Relaxed structures from a DFT study of Ge on P's site in In4AsP3 (P-43m)

They can include metastable forms and reference structures, such as a clean host or a free molecule. Learned potentials proposed many of the starting structures, and made any amorphous part.

A periodic cell (As6GeIn24P17, charge -1), relaxed in r2SCAN+rVV10:
48
Lattice="-5.9341 -5.9341 5.9341 -5.9341 5.9341 5.9341 -5.9341 0 -11.8683" pbc="T T T"
In -7.432 -1.494 -10.368
In -7.433 1.488 -7.453
In -10.37 -1.521 -7.419
P -8.885 -2.985 -5.945
As -5.949 -0.031 -5.915
P -8.911 2.942 -5.939
In -10.358 -4.432 -4.426
In -7.456 -1.523 -4.411
In -10.365 1.501 -4.428
Ge -11.866 -2.97 -2.969
P -8.889 0.017 -2.955
P -2.967 -0.014 -2.969
P -11.867 2.967 -2.974
P -5.947 -2.97 -2.941
In -7.47 -4.441 -1.51
In -10.364 -1.506 -1.506
In -4.436 -1.505 -1.5
In -13.368 1.501 -1.521
In -7.426 1.522 -1.519
In -10.364 4.436 -1.513
P -8.887 -2.957 0.017
As -11.854 0.021 0.012
As -5.939 0.005 0.004
P -8.9 2.97 -0.005
In -10.355 -4.444 1.489
In -13.363 -1.53 1.475
In -7.438 -1.505 1.525
In -10.372 1.53 1.516
In -4.403 1.498 1.496
In -7.435 4.434 1.491
P -11.85 -2.97 2.947
P -14.815 -0.033 2.942
P -5.921 2.97 2.932
P -5.948 -2.97 2.985
P -8.901 0.021 2.965
P -2.986 -0.031 2.975
In -7.444 -4.448 4.44
In -10.364 -1.502 4.41
In -7.428 1.534 4.408
P -8.911 -2.957 5.909
As -11.865 0.009 5.923
As -5.95 0.022 5.914
P -8.898 2.973 5.931
As -5.909 5.91 5.91
In -7.436 -1.508 7.437
In -10.375 1.527 7.442
P -8.913 0.02 8.877
In -10.343 -1.521 10.338

A periodic cell (As6GeIn24P17, charge +1, atomic moments summing to 1.1 μB), relaxed in r2SCAN+rVV10:
48
Lattice="-5.9341 -5.9341 5.9341 -5.9341 5.9341 5.9341 -5.9341 0 -11.8683" pbc="T T T"
In -7.455 -1.477 -10.341
In -10.384 -1.523 -7.412
In -7.594 1.527 -7.407
P -8.836 -2.945 -5.966
As -5.929 0.065 -5.979
As -11.876 -5.874 -5.875
As -11.894 -0.033 -5.892
P -8.983 2.987 -5.883
In -7.406 -1.477 -4.45
In -10.232 -4.398 -4.431
In -10.418 1.503 -4.388
Ge -11.877 -2.96 -2.959
P -5.94 -2.96 -2.976
P -8.859 0.036 -3
P -2.971 0.001 -2.954
P -11.88 3.001 -2.957
P -5.928 2.961 -2.973
In -7.417 -4.437 -1.499
In -10.218 -1.465 -1.471
In -4.431 -1.511 -1.507
In -13.339 1.504 -1.522
In -7.437 1.533 -1.497
In -10.359 4.452 -1.515
P -8.855 -2.98 0.03
As -11.857 -0.03 -0.018
As -5.953 -0.006 -0.007
P -8.914 2.981 -0.002
In -10.35 -4.421 1.514
In -13.363 -1.531 1.497
In -7.431 -1.486 1.54
In -10.358 1.513 1.507
In -4.477 1.497 1.513
In -7.452 4.422 1.525
P -5.957 -2.965 2.996
P -14.789 -0.015 2.967
P -8.912 0.009 2.98
P -3.025 -0.008 2.977
P -5.947 2.97 2.997
In -7.46 -4.421 4.449
In -10.39 -1.492 4.418
In -7.462 1.51 4.454
In -4.471 4.455 4.46
P -8.964 -2.985 5.925
As -11.87 -0.004 5.956
P -8.904 2.984 5.955
In -7.611 -1.465 7.428
In -10.392 1.542 7.445
P -8.961 0.046 8.945

A periodic cell (As6GeIn24P17, charge +3), relaxed in r2SCAN+rVV10:
48
Lattice="-5.9341 -5.9341 5.9341 -5.9341 5.9341 5.9341 -5.9341 0 -11.8683" pbc="T T T"
In -7.716 1.308 -7.504
P -8.709 -2.851 -6.065
As -11.819 0.006 -5.954
P -8.949 2.957 -6.009
As -5.866 0.166 -5.935
In -9.981 -4.692 -5.032
In -7.407 -1.427 -4.368
In -10.343 1.504 -4.421
P -5.913 -2.944 -2.995
P -11.823 3.026 -3.044
P -8.944 -0.019 -2.948
P -3.006 0.001 -2.938
P -6.013 2.996 -2.925
Ge -11.172 -4.017 -2.31
In -13.262 1.515 -1.645
In -4.425 -1.522 -1.491
In -7.505 1.501 -1.486
In -10.422 4.391 -1.451
In -7.403 -4.269 -1.41
In -10.209 -1.66 -1.427
As -11.807 0.001 -0.096
As -5.947 0.015 -0.05
P -8.918 2.991 0.002
P -8.751 -2.884 0.221
In -13.239 -1.624 1.303
In -4.513 1.542 1.447
In -1.529 -1.497 1.502
In -10.348 1.505 1.506
In -7.492 4.489 1.495
In -10.297 -4.319 1.605
In -7.354 -1.362 1.623
P -3.133 -0.086 2.855
P -6.007 2.963 2.906
P -5.951 -2.974 2.971
P -8.921 0.041 3.01
P -15.183 0.402 3.181
In -4.504 4.371 4.333
In -7.473 -4.398 4.364
In -4.472 -1.576 4.407
In -10.411 -1.462 4.406
In -7.461 1.541 4.435
As -6 5.903 5.843
P -8.954 -2.986 5.884
As -11.895 0.02 5.926
P -8.898 2.976 5.945
In -7.754 -1.22 7.149
In -10.403 1.548 7.413
P -8.957 0.035 8.93

A periodic cell (As6GeIn24P17, charge +3, atomic moments summing to 1.1 μB), relaxed in r2SCAN+rVV10:
48
Lattice="-5.9341 -5.9341 5.9341 -5.9341 5.9341 5.9341 -5.9341 0 -11.8683" pbc="T T T"
In -7.55 1.323 -7.287
P -8.729 -2.877 -6.106
As -11.795 0.002 -5.972
P -8.918 3.001 -5.964
As -5.914 -0.037 -5.814
In -10.252 -4.478 -5.027
In -10.354 1.529 -4.434
In -7.458 -1.552 -4.331
P -8.914 0.011 -2.975
P -3.041 0.024 -2.981
P -11.83 3.023 -3.035
Ge -10.968 -3.902 -2.512
In -13.261 1.496 -1.643
In -4.418 -1.519 -1.505
In -7.458 1.519 -1.488
In -7.388 -4.385 -1.414
In -10.403 4.385 -1.446
In -10.153 -1.45 -1.335
As -11.887 -0.008 -0.028
As -5.94 -0.006 -0.039
P -8.917 2.959 0.004
P -8.817 -2.967 0.152
In -1.536 -1.494 1.507
In -13.479 -1.404 1.493
In -10.358 1.504 1.508
In -4.494 1.534 1.457
In -7.512 4.46 1.508
In -10.424 -4.335 1.573
In -7.392 -1.411 1.584
P -2.985 0.056 2.902
P -5.996 2.957 2.909
P -5.926 -2.959 2.962
P -12 -2.877 2.969
P -8.923 0.02 2.991
P -11.859 2.935 2.989
P -15.077 0.254 3.103
In -7.472 -4.417 4.334
In -4.406 -1.5 4.341
In -4.449 4.352 4.316
In -10.417 -1.483 4.389
In -7.452 1.526 4.425
As -6.021 5.843 5.783
P -8.953 -3.005 5.855
P -8.895 2.973 5.938
As -11.874 -0.027 5.965
In -7.745 -1.232 7.099
In -10.39 1.544 7.409
P -8.928 0.02 8.899

A periodic cell (As6GeIn24P17, atomic moments summing to 0.6 μB), relaxed in r2SCAN+rVV10:
48
Lattice="-5.9341 -5.9341 5.9341 -5.9341 5.9341 5.9341 -5.9341 0 -11.8683" pbc="T T T"
P -8.913 -0.005 -8.886
In -7.478 1.506 -7.386
P -8.848 -2.973 -5.978
As -11.852 -5.901 -5.904
As -5.923 -0.019 -5.938
P -8.956 2.959 -5.908
In -10.261 -4.392 -4.423
In -7.407 -1.531 -4.442
In -10.402 1.48 -4.427
Ge -11.93 -2.973 -2.985
P -8.872 -0.005 -3.004
P -2.959 -0.022 -2.972
P -11.871 2.97 -2.98
In -13.36 1.483 -1.553
In -16.288 -1.485 -1.51
In -10.243 -1.544 -1.503
In -4.427 -1.526 -1.518
In -7.427 1.504 -1.525
In -10.356 4.428 -1.532
As -11.852 -0.047 -0.056
P -8.848 -3.008 0.024
As -5.928 -0.005 -0.012
P -8.9 2.956 -0.026
In -10.354 -4.452 1.501
In -13.363 -1.539 1.469
In -7.417 -1.507 1.515
In -1.511 -1.488 1.51
In -10.351 1.485 1.476
In -4.419 1.502 1.499
In -7.439 4.417 1.486
P -11.86 -2.979 2.938
P -14.794 -0.03 2.946
P -5.939 -2.983 2.976
P -8.895 0.001 2.95
P -11.857 2.935 2.957
P -5.919 2.986 2.95
In -7.45 -4.443 4.431
In -10.371 -1.509 4.392
In -4.434 -1.522 4.428
In -13.353 1.472 4.418
In -7.435 1.533 4.394
P -8.935 -2.971 5.889
As -11.851 -0.014 5.928
As -5.955 0.008 5.891
P -8.889 2.974 5.928
In -7.477 -1.5 7.381
In -10.371 1.526 7.428
P -8.919 0.012 8.868

A periodic cell (As6GeIn24P17, charge +2, atomic moments summing to 1.7 μB), relaxed in r2SCAN+rVV10:
48
Lattice="-5.9341 -5.9341 5.9341 -5.9341 5.9341 5.9341 -5.9341 0 -11.8683" pbc="T T T"
In -10.39 -1.529 -7.408
In -7.575 1.465 -7.369
As -5.902 0.04 -5.961
P -8.858 -2.945 -5.946
As -11.883 -0.015 -5.902
P -8.959 2.991 -5.902
In -10.241 -4.472 -4.47
In -7.41 -1.488 -4.44
In -10.408 1.512 -4.393
Ge -11.877 -2.947 -2.961
P -8.854 0.037 -2.998
P -2.977 0.003 -2.953
P -11.882 2.996 -2.958
In -7.41 -4.414 -1.512
In -4.433 -1.497 -1.501
In -10.217 -1.45 -1.457
In -13.347 1.505 -1.518
In -7.431 1.546 -1.496
In -10.349 4.43 -1.517
P -8.852 -2.978 0.028
As -11.86 -0.016 -0.013
As -5.953 0.001 -0.001
As -0.044 0.043 0.041
P -8.906 2.978 0.002
In -10.342 -4.418 1.519
In -13.352 -1.534 1.493
In -7.43 -1.478 1.545
In -1.537 -1.495 1.53
In -10.34 1.51 1.51
In -4.482 1.525 1.525
In -7.459 4.434 1.526
P -11.855 -2.969 2.962
P -5.958 -2.963 2.994
P -14.785 -0.017 2.981
P -8.91 0.006 2.983
P -3.029 -0.004 2.968
P -11.856 2.976 2.954
P -5.964 2.98 3
In -7.475 -4.413 4.434
In -10.398 -1.477 4.418
In -7.472 1.514 4.452
In -4.467 4.451 4.456
P -8.968 -2.977 5.923
As -11.879 0.001 5.956
P -8.917 2.981 5.953
In -7.599 -1.451 7.407
In -10.398 1.544 7.443
P -8.962 0.041 8.94

A periodic cell (As12GeIn48P35, charge -1), relaxed in r2SCAN+rVV10:
96
Lattice="5.9341 11.8683 5.9341 5.9341 5.9341 -11.8683 -5.9341 11.8683 -5.9341" pbc="T T T"
P 2.964 11.869 -14.834
P 0.001 14.835 -14.836
In 1.505 16.311 -13.377
In 4.411 19.306 -13.375
As 0.004 11.869 -11.873
P 2.963 14.839 -11.873
As -0.015 17.782 -11.852
As 5.932 17.799 -11.868
P 2.98 20.777 -11.854
As 5.934 23.739 -11.865
In 4.426 10.361 -10.358
In 1.506 13.384 -10.363
In 4.427 16.29 -10.361
In 1.505 19.305 -10.377
In 7.437 19.302 -10.357
In 4.429 22.225 -10.358
In -1.506 16.288 -10.347
P 0.008 8.896 -8.902
Ge 5.936 8.893 -8.9
P -2.952 11.861 -8.906
P 2.953 11.883 -8.911
P 0.006 14.83 -8.903
P 5.936 14.829 -8.899
P 2.966 17.799 -8.902
P 0.001 20.767 -8.905
P 5.934 20.767 -8.902
P 2.97 23.74 -8.9
In 4.42 7.44 -7.441
In 1.527 10.356 -7.442
In 7.443 10.363 -7.445
In -1.489 13.372 -7.449
In 4.428 13.361 -7.44
In 1.508 16.291 -7.445
In 7.442 16.289 -7.44
In 4.431 19.303 -7.446
In 10.363 19.304 -7.424
In 1.507 22.228 -7.447
In 7.438 22.222 -7.447
In 4.425 25.249 -7.439
P -2.943 14.816 -5.954
P 2.962 2.964 -5.925
As -0.003 5.929 -5.921
P -2.958 8.898 -5.94
P 2.948 8.882 -5.91
As 0.008 11.858 -5.94
As 5.948 11.882 -5.915
P 2.967 14.832 -5.933
P 8.908 14.835 -5.928
As -0.002 17.792 -5.939
As 5.937 17.798 -5.931
P 2.971 20.764 -5.94
P 8.89 20.777 -5.947
In 1.501 7.438 -4.408
In -1.492 10.354 -4.429
In 4.427 10.359 -4.442
In -4.418 13.375 -4.429
In 1.503 13.374 -4.427
In 7.434 13.388 -4.417
In -1.522 16.293 -4.429
In 4.428 16.291 -4.428
In 10.363 16.31 -4.427
In 1.508 19.298 -4.44
In 7.459 19.305 -4.427
In 4.436 22.225 -4.434
P -0.001 2.96 -2.96
P 2.962 5.924 -2.958
P -0.001 8.897 -2.963
P -2.947 11.845 -2.98
P 2.963 11.859 -2.968
P -0.005 14.832 -2.965
P 5.919 14.831 -2.951
P -2.946 17.82 -2.956
P 2.967 17.797 -2.967
P 8.882 17.777 -2.951
P 0.015 20.764 -2.983
In 1.505 4.422 -1.488
In 4.426 7.44 -1.512
In -1.507 7.45 -1.51
In 1.503 10.357 -1.507
In 4.416 13.365 -1.506
In 1.501 16.294 -1.506
In 7.427 16.287 -1.502
In -1.497 19.323 -1.514
In 4.434 19.304 -1.509
In 1.511 22.222 -1.522
As -0.013 5.946 -0.013
P 2.966 8.898 0.001
As 5.934 11.864 0.001
P 2.961 14.829 0.004
As 0.019 23.714 -0.016
In 1.507 7.426 1.506
In 4.427 10.356 1.507
In 7.441 13.37 1.513
In 4.423 16.29 1.514
In 1.51 19.313 1.504
P 2.971 11.863 2.971

A periodic cell (As12GeIn48P35, charge +1, atomic moments summing to 1.2 μB), relaxed in r2SCAN+rVV10:
96
Lattice="5.9341 11.8683 5.9341 5.9341 5.9341 -11.8683 -5.9341 11.8683 -5.9341" pbc="T T T"
P 2.952 11.886 -14.827
P -0.016 14.858 -14.827
In 4.408 13.392 -13.366
In 1.488 16.322 -13.37
As -0.02 11.893 -11.867
As 5.909 11.884 -11.859
P 2.952 14.862 -11.869
As -0.03 17.826 -11.865
As 5.936 23.753 -11.857
As 5.934 5.976 -11.84
P 3.005 20.767 -11.829
In 4.343 10.365 -10.375
In 1.475 13.415 -10.368
In 7.432 13.375 -10.352
In 4.425 16.306 -10.361
In 1.495 19.319 -10.359
In 7.444 19.318 -10.351
In -1.537 16.31 -10.348
In 4.443 22.249 -10.338
In 7.432 25.268 -10.348
P -0.023 8.922 -8.894
Ge 5.906 8.939 -8.904
P -2.976 11.896 -8.898
P 2.923 11.911 -8.912
P 5.93 14.844 -8.9
P -0.014 14.872 -8.899
P 2.963 17.814 -8.905
P 8.902 17.813 -8.888
P 5.927 20.772 -8.899
P 2.961 23.75 -8.897
In -1.502 13.39 -7.452
In 4.422 13.376 -7.453
In 7.403 22.251 -7.455
In 4.342 7.443 -7.398
In 1.483 10.388 -7.446
In 7.527 10.357 -7.405
In 1.511 16.311 -7.44
In 7.431 16.308 -7.439
In 4.414 19.322 -7.442
In 10.349 19.331 -7.426
In 1.498 22.244 -7.441
In 4.408 25.269 -7.435
P 8.846 20.788 -5.963
P 2.944 2.989 -5.929
As -0.021 5.948 -5.928
P -2.979 8.923 -5.923
P 2.918 8.932 -5.906
As -0.013 11.891 -5.926
As 5.938 11.866 -5.949
P 2.963 14.838 -5.938
P -2.943 14.87 -5.946
P 8.896 14.856 -5.93
As 0.011 17.825 -5.93
As 5.915 17.809 -5.935
P 2.962 20.789 -5.934
In 1.477 7.44 -4.406
In -1.499 10.362 -4.422
In 4.425 10.373 -4.427
In -4.346 13.387 -4.427
In 1.507 13.387 -4.424
In 7.442 13.387 -4.427
In -1.487 16.319 -4.421
In 4.411 16.305 -4.428
In 10.352 16.321 -4.415
In 1.513 19.331 -4.421
In 7.407 19.329 -4.431
In 4.413 22.25 -4.428
P -0.012 2.987 -2.955
P 2.955 5.956 -2.954
P -0.007 8.914 -2.951
P 5.927 8.914 -2.968
P 2.964 11.876 -2.965
P 0.005 14.848 -2.96
P 5.914 14.837 -2.973
P -2.944 17.831 -2.956
P 2.96 17.815 -2.96
P 8.861 17.814 -2.968
P 0.01 20.799 -2.958
P -2.944 11.869 -2.95
In 1.486 4.444 -1.492
In 4.427 7.455 -1.501
In 1.515 10.362 -1.5
In -1.484 13.381 -1.493
In 4.414 13.382 -1.499
In 1.506 16.31 -1.497
In 7.406 16.296 -1.503
In -1.488 19.343 -1.492
In 4.409 19.326 -1.502
In 1.509 22.261 -1.493
P 2.969 8.905 0.015
As 0.016 11.869 0.009
As 5.928 11.881 0.002
P 2.962 14.847 0.007
In 4.423 10.375 1.516
In 7.42 13.392 1.516
In 4.409 16.308 1.52

A periodic cell (As12GeIn48P35, atomic moments summing to 0.6 μB), relaxed in r2SCAN+rVV10:
96
Lattice="5.9341 11.8683 5.9341 5.9341 5.9341 -11.8683 -5.9341 11.8683 -5.9341" pbc="T T T"
P 0.015 14.846 -14.83
In 1.522 16.301 -13.364
P 2.967 8.919 -11.872
As 0.012 11.886 -11.863
P -2.962 14.836 -11.858
P 2.985 14.844 -11.857
As 0.007 17.787 -11.846
P 3.01 20.783 -11.847
In 4.425 10.381 -10.352
In 1.507 13.398 -10.352
In 1.528 19.316 -10.372
In -1.507 16.291 -10.341
In 4.45 16.296 -10.35
In 4.456 22.232 -10.348
P 0.021 8.906 -8.897
Ge 5.948 8.923 -8.888
P -2.943 11.886 -8.887
P 2.962 11.907 -8.899
P 5.956 14.836 -8.89
P 0.01 14.854 -8.882
P 2.988 17.81 -8.898
P 0.025 20.77 -8.899
P 5.956 20.772 -8.892
P 2.987 23.743 -8.897
In 4.43 7.383 -7.463
In 7.506 10.375 -7.455
In 1.54 10.363 -7.444
In -1.482 13.384 -7.424
In 4.453 13.368 -7.431
In 1.536 16.303 -7.433
In 7.46 16.295 -7.432
In 4.448 19.312 -7.436
In 10.376 19.319 -7.414
In 1.527 22.235 -7.441
In 7.446 22.234 -7.434
In 4.437 25.256 -7.438
As 0.009 5.932 -5.921
P -2.945 8.907 -5.927
P 2.986 8.887 -5.938
As -5.908 11.866 -5.927
As 0.025 11.87 -5.928
As 5.969 11.872 -5.924
P -2.944 14.845 -5.91
P 2.989 14.838 -5.925
P 8.919 14.835 -5.926
As 0.03 17.81 -5.923
As 5.951 17.802 -5.928
P 2.995 20.781 -5.928
In 1.53 7.431 -4.423
In -1.465 10.346 -4.427
In 4.456 10.35 -4.445
In -4.371 13.331 -4.409
In 1.53 13.377 -4.419
In 7.456 13.38 -4.423
In -1.479 16.311 -4.408
In 4.447 16.297 -4.422
In 10.374 16.3 -4.428
In 1.541 19.317 -4.423
In 7.464 19.312 -4.43
In 4.451 22.243 -4.419
P -2.957 5.94 -2.959
P 0.03 8.893 -2.963
P -2.913 11.843 -2.951
P 2.988 11.852 -2.973
P 0.026 14.836 -2.954
P 5.932 14.821 -2.957
P 2.99 17.806 -2.957
P 8.879 17.766 -2.965
P 0.041 20.786 -2.965
P 0.013 2.971 -2.949
P 2.982 5.937 -2.944
P -2.908 17.846 -2.948
In 1.513 4.431 -1.479
In 4.454 7.447 -1.498
In -1.497 7.453 -1.505
In 1.53 10.355 -1.5
In -1.481 13.378 -1.488
In 4.432 13.359 -1.503
In 1.529 16.3 -1.497
In 7.428 16.275 -1.5
In -1.46 19.342 -1.498
In 4.452 19.313 -1.504
In 1.538 22.237 -1.504
As 0.007 5.961 0.003
P 2.994 8.906 0.012
As 0.03 11.864 0.012
As 5.954 11.867 0.007
P 2.984 14.829 0.009
As 0.023 17.809 0.009
In 1.531 7.441 1.518
In 4.448 10.368 1.519
In 1.529 13.372 1.524
In 7.448 13.379 1.52
In 4.435 16.295 1.521
In 1.523 19.318 1.512
P 2.992 11.871 2.987

A periodic cell (As6GeIn24P17, charge +1, net moment 2 μB), relaxed in HSE06:
48
Lattice="-5.9341 -5.9341 5.9341 -5.9341 5.9341 5.9341 -5.9341 0 -11.8683" pbc="T T T"
In -7.461 -1.489 -10.332
In -7.615 1.5 -7.392
P -8.838 -2.94 -5.96
As -5.92 0.059 -5.977
As -11.895 -5.875 -5.873
As -11.886 -0.031 -5.89
P -8.978 2.994 -5.891
In -10.206 -4.428 -4.447
In -7.405 -1.476 -4.445
In -10.403 1.508 -4.39
Ge -11.877 -2.972 -2.963
P -8.855 0.04 -2.994
P -2.974 0.001 -2.957
P -11.875 2.989 -2.957
In -7.403 -4.43 -1.501
In -4.43 -1.506 -1.506
In -13.354 1.509 -1.527
In -7.432 1.538 -1.492
In -10.355 4.445 -1.519
In -10.191 -1.451 -1.45
P -8.848 -2.99 0.032
As -11.868 -0.027 -0.027
As -5.952 -0.003 -0.003
P -8.911 2.983 -0.001
In -10.351 -4.417 1.519
In -13.363 -1.531 1.501
In -7.434 -1.485 1.537
In -10.351 1.51 1.502
In -4.482 1.507 1.518
In -7.453 4.428 1.524
P -11.862 -2.967 2.965
P -5.959 -2.963 2.989
P -14.778 -0.016 2.98
P -8.911 0.008 2.977
P -3.037 -0.013 2.971
P -11.862 2.976 2.95
P -5.958 2.973 3.002
In -7.465 -4.416 4.438
In -10.39 -1.486 4.418
In -4.453 -1.53 4.453
In -7.469 1.51 4.456
In -4.479 4.458 4.46
P -8.97 -2.986 5.92
As -11.867 -0.001 5.958
P -8.909 2.986 5.955
In -7.631 -1.451 7.411
In -10.391 1.544 7.446
P -8.968 0.042 8.944

A periodic cell (As6GeIn24P17, net moment 1 μB), relaxed in HSE06:
48
Lattice="-5.9341 -5.9341 5.9341 -5.9341 5.9341 5.9341 -5.9341 0 -11.8683" pbc="T T T"
In -7.445 -1.495 -10.354
In -7.492 1.494 -7.384
P -8.841 -2.967 -5.982
As -11.862 -5.902 -5.907
As -5.923 -0.017 -5.935
P -8.952 2.962 -5.91
In -10.242 -4.404 -4.443
In -7.407 -1.528 -4.44
In -10.393 1.485 -4.428
Ge -11.936 -2.976 -2.988
P -8.87 -0.005 -3.002
P -2.956 -0.02 -2.972
P -11.866 2.967 -2.98
P -5.928 2.953 -2.997
In -13.36 1.485 -1.557
In -10.226 -1.533 -1.485
In -4.424 -1.523 -1.521
In -7.426 1.503 -1.524
In -10.358 4.427 -1.527
As -11.863 -0.049 -0.053
P -8.84 -3.008 0.028
As -5.926 -0.007 -0.011
P -8.895 2.959 -0.027
In -10.35 -4.451 1.503
In -13.372 -1.538 1.479
In -7.416 -1.504 1.519
In -10.35 1.487 1.469
In -4.421 1.505 1.503
In -7.438 4.42 1.487
P -8.898 0.004 2.946
P -5.933 -2.981 2.969
P -14.794 -0.024 2.96
P -2.985 -0.012 2.975
P -11.853 2.936 2.951
P -5.93 2.981 2.953
In -7.449 -4.433 4.423
In -10.369 -1.51 4.386
In -4.437 -1.521 4.427
In -13.344 1.478 4.422
In -7.439 1.528 4.401
P -8.941 -2.977 5.884
As -11.848 -0.017 5.926
As -5.954 0.008 5.898
P -8.893 2.975 5.928
In -7.495 -1.498 7.371
In -10.366 1.521 7.428
P -8.922 0.008 8.874
In -10.36 -1.491 10.356

A periodic cell (As6GeIn24P17, charge -1), relaxed in HSE06:
48
Lattice="-5.9341 -5.9341 5.9341 -5.9341 5.9341 5.9341 -5.9341 0 -11.8683" pbc="T T T"
In -7.432 -1.494 -10.368
In -7.433 1.488 -7.453
In -10.37 -1.521 -7.419
P -8.885 -2.985 -5.945
As -5.949 -0.031 -5.915
P -8.911 2.942 -5.939
In -10.358 -4.432 -4.426
In -7.456 -1.523 -4.411
In -10.365 1.501 -4.428
Ge -11.866 -2.97 -2.969
P -8.889 0.017 -2.955
P -2.967 -0.014 -2.969
P -11.867 2.967 -2.974
P -5.947 -2.97 -2.941
In -7.47 -4.441 -1.51
In -10.364 -1.506 -1.506
In -4.436 -1.505 -1.5
In -13.368 1.501 -1.521
In -7.426 1.522 -1.519
In -10.364 4.436 -1.513
P -8.887 -2.957 0.017
As -11.854 0.021 0.012
As -5.939 0.005 0.004
P -8.9 2.97 -0.005
In -10.355 -4.444 1.489
In -13.363 -1.53 1.475
In -7.438 -1.505 1.525
In -10.372 1.53 1.516
In -4.403 1.498 1.496
In -7.435 4.434 1.491
P -11.85 -2.97 2.947
P -14.815 -0.033 2.942
P -5.921 2.97 2.932
P -5.948 -2.97 2.985
P -8.901 0.021 2.965
P -2.986 -0.031 2.975
In -7.444 -4.448 4.44
In -10.364 -1.502 4.41
In -7.428 1.534 4.408
P -8.911 -2.957 5.909
As -11.865 0.009 5.923
As -5.95 0.022 5.914
P -8.898 2.973 5.931
As -5.909 5.91 5.91
In -7.436 -1.508 7.437
In -10.375 1.527 7.442
P -8.913 0.02 8.877
In -10.343 -1.521 10.338

A periodic cell (As6GeIn24P17, charge +3), relaxed in HSE06:
48
Lattice="-5.9341 -5.9341 5.9341 -5.9341 5.9341 5.9341 -5.9341 0 -11.8683" pbc="T T T"
In -7.709 1.29 -7.523
P -8.755 -2.873 -6.048
As -11.821 0.027 -5.976
P -8.978 2.902 -6.029
As -5.9 0.137 -5.896
In -9.989 -4.721 -4.973
In -7.433 -1.459 -4.365
In -10.364 1.48 -4.392
P -5.917 -2.923 -2.98
P -11.834 3.006 -3.023
P -8.938 -0.03 -2.941
P -2.946 -0.038 -2.939
P -5.95 2.936 -2.94
P -9.416 -5.37 -2.635
Ge -11.212 -3.878 -2.142
In -13.308 1.518 -1.635
In -4.429 -1.49 -1.492
In -7.496 1.496 -1.496
In -10.457 4.423 -1.455
In -7.413 -4.243 -1.414
In -10.19 -1.543 -1.324
As -5.951 0.019 -0.035
As -11.845 0.05 -0.044
P -8.929 2.998 -0.035
P -8.75 -2.879 0.24
In -13.067 -1.868 1.13
In -4.492 1.535 1.449
In -10.35 1.549 1.519
In -7.466 4.449 1.464
In -10.248 -4.395 1.606
In -7.347 -1.379 1.637
P -3.105 -0.103 2.829
P -5.978 2.963 2.904
P -5.93 -2.974 2.976
P -8.912 0.063 2.987
In -4.481 4.394 4.319
In -7.45 -4.404 4.368
In -4.456 -1.552 4.393
In -10.41 -1.441 4.364
In -7.455 1.562 4.415
P -8.966 -2.986 5.848
As -5.983 5.889 5.845
As -11.911 0.018 5.891
P -8.911 2.973 5.928
In -7.79 -1.189 7.078
In -10.42 1.547 7.391
In -7.45 4.398 7.412
P -8.954 0.043 8.897

A periodic cell (As6GeIn24P17, charge +2, net moment 3 μB), relaxed in HSE06:
48
Lattice="-5.9341 -5.9341 5.9341 -5.9341 5.9341 5.9341 -5.9341 0 -11.8683" pbc="T T T"
In -7.619 1.384 -7.302
P -8.866 -2.932 -5.951
As -11.865 0.009 -5.922
As -5.897 0.02 -5.938
P -8.951 2.997 -5.903
In -10.197 -4.549 -4.549
In -7.41 -1.502 -4.42
In -10.399 1.518 -4.387
P -5.918 -2.958 -2.965
Ge -11.873 -2.947 -2.96
P -8.858 0.035 -2.996
P -2.978 0.007 -2.957
P -11.877 2.994 -2.958
In -7.402 -4.413 -1.503
In -4.426 -1.494 -1.496
In -13.352 1.518 -1.526
In -7.424 1.541 -1.484
In -10.353 4.422 -1.511
In -10.184 -1.37 -1.374
P -8.859 -2.979 0.028
As -11.887 0.005 0.008
As -5.945 0.004 0.001
As -0.053 0.019 0.021
P -8.905 2.978 0.001
In -10.347 -4.41 1.529
In -13.354 -1.532 1.514
In -7.425 -1.475 1.539
In -1.531 -1.512 1.53
In -10.341 1.525 1.515
In -4.482 1.522 1.524
In -7.459 4.44 1.518
P -11.858 -2.968 2.969
P -5.962 -2.969 2.987
P -14.795 -0.012 2.993
P -8.91 0.005 2.976
P -3.023 -0.012 2.961
P -5.968 2.976 2.985
In -7.473 -4.412 4.427
In -10.395 -1.475 4.414
In -4.469 -1.531 4.439
In -7.479 1.524 4.439
In -4.474 4.431 4.44
P -8.959 -2.978 5.926
As -11.876 0.002 5.952
P -8.916 2.975 5.955
In -7.634 -1.367 7.328
In -10.399 1.539 7.438
P -8.96 0.037 8.948

A periodic cell (As6GeIn24P17, charge +1, net moment 2 μB), relaxed in DD-RSH-CAM:
48
Lattice="-5.9341 -5.9341 5.9341 -5.9341 5.9341 5.9341 -5.9341 0 -11.8683" pbc="T T T"
In -7.461 -1.488 -10.332
In -7.619 1.502 -7.392
P -8.835 -2.94 -5.963
As -5.922 0.061 -5.979
As -11.893 -5.874 -5.873
As -11.887 -0.032 -5.89
P -8.982 2.995 -5.888
In -10.202 -4.426 -4.447
In -7.405 -1.476 -4.445
In -10.405 1.508 -4.388
Ge -11.877 -2.97 -2.963
P -5.929 -2.959 -2.983
P -8.853 0.041 -2.995
P -2.973 0.001 -2.957
P -11.876 2.991 -2.957
In -7.404 -4.43 -1.501
In -10.189 -1.452 -1.451
In -4.429 -1.507 -1.507
In -13.352 1.509 -1.528
In -7.433 1.54 -1.492
In -10.354 4.446 -1.519
P -8.847 -2.99 0.033
As -11.866 -0.028 -0.026
As -5.952 -0.004 -0.004
P -8.912 2.983 -0.001
In -10.351 -4.418 1.519
In -13.363 -1.533 1.501
In -7.434 -1.485 1.539
In -10.351 1.511 1.503
In -4.481 1.506 1.519
In -7.453 4.426 1.525
P -11.861 -2.969 2.965
P -5.959 -2.964 2.989
P -14.777 -0.017 2.979
P -8.911 0.008 2.977
P -3.038 -0.015 2.972
P -5.957 2.973 3.002
In -7.465 -4.416 4.438
In -10.389 -1.486 4.416
In -4.453 -1.532 4.453
In -7.468 1.51 4.455
In -4.479 4.458 4.46
P -8.971 -2.987 5.919
As -11.867 -0.002 5.959
P -8.907 2.986 5.954
In -7.634 -1.452 7.412
In -10.39 1.546 7.446
P -8.97 0.044 8.945
